Relaxed structures: P63/mmc Zr(10-10) on I222 Ag2BaSnS4(010)

7 cells of Zr(10-10) on 2 of Ag2BaSnS4(010), with [1-21-1] along [10-1]; the film is strained by −1.2% and −3.7% in the plane and +2.5% along its normal. The learned potential PET-MAD placed the film on the substrate, for up to three pairs of terminations. DFT then relaxed up to 6 Å on each side of the interface, with the rest of the substrate held and the rest of the film rigid, and the same atoms of each slab alone.

The strained slab of P63/mmc Zr(10-10) alone (Zr70), relaxed in r2SCAN+rVV10:
70
Lattice="6.8451 8.0893 0 -6.8451 8.0893 0 0 0 25.6" pbc="T T F"
Zr -1.031 4.574 6.629
Zr 1.903 5.729 6.629
Zr 4.837 6.885 6.629
Zr -5.92 8.041 6.629
Zr -2.986 9.196 6.629
Zr -0.053 10.352 6.629
Zr 2.881 11.508 6.629
Zr 1.413 2.845 7.618
Zr -3.477 6.312 7.618
Zr -0.543 7.468 7.618
Zr 2.391 8.623 7.618
Zr 5.324 9.779 7.618
Zr -2.499 12.09 7.618
Zr 0.435 13.246 7.618
Zr -2.501 4.003 9.393
Zr 0.432 5.158 9.393
Zr 3.366 6.314 9.393
Zr 6.3 7.469 9.393
Zr -4.457 8.625 9.393
Zr -1.523 9.781 9.393
Zr 1.41 10.936 9.393
Zr -0.057 2.27 10.501
Zr 2.877 3.426 10.501
Zr -2.013 6.893 10.501
Zr 0.921 8.048 10.501
Zr 3.855 9.204 10.501
Zr -1.035 12.671 10.501
Zr 1.899 13.826 10.501
Zr -1.034 4.58 12.27
Zr 1.899 5.736 12.27
Zr 4.833 6.891 12.27
Zr -5.924 8.047 12.27
Zr -2.99 9.203 12.27
Zr -0.056 10.358 12.27
Zr 2.877 11.514 12.27
Zr 1.41 2.846 13.335
Zr -3.48 6.313 13.335
Zr -0.546 7.469 13.335
Zr 2.388 8.624 13.335
Zr 5.321 9.78 13.335
Zr -2.502 12.091 13.335
Zr 0.432 13.247 13.335
Zr -2.501 4.005 15.111
Zr 0.432 5.161 15.111
Zr 3.366 6.316 15.111
Zr 6.3 7.472 15.111
Zr -4.457 8.628 15.111
Zr -1.523 9.783 15.111
Zr 1.41 10.939 15.111
Zr -0.055 2.271 16.208
Zr 2.879 3.427 16.208
Zr -2.01 6.894 16.208
Zr 0.923 8.049 16.208
Zr 3.857 9.205 16.208
Zr -1.032 12.672 16.208
Zr 1.901 13.827 16.208
Zr -1.033 4.577 17.93
Zr 1.9 5.732 17.93
Zr 4.834 6.888 17.93
Zr -5.923 8.043 17.93
Zr -2.989 9.199 17.93
Zr -0.056 10.355 17.93
Zr 2.878 11.51 17.93
Zr 1.411 2.838 18.991
Zr -3.478 6.305 18.991
Zr -0.545 7.461 18.991
Zr 2.389 8.616 18.991
Zr 5.322 9.772 18.991
Zr -2.501 12.083 18.991
Zr 0.433 13.239 18.991
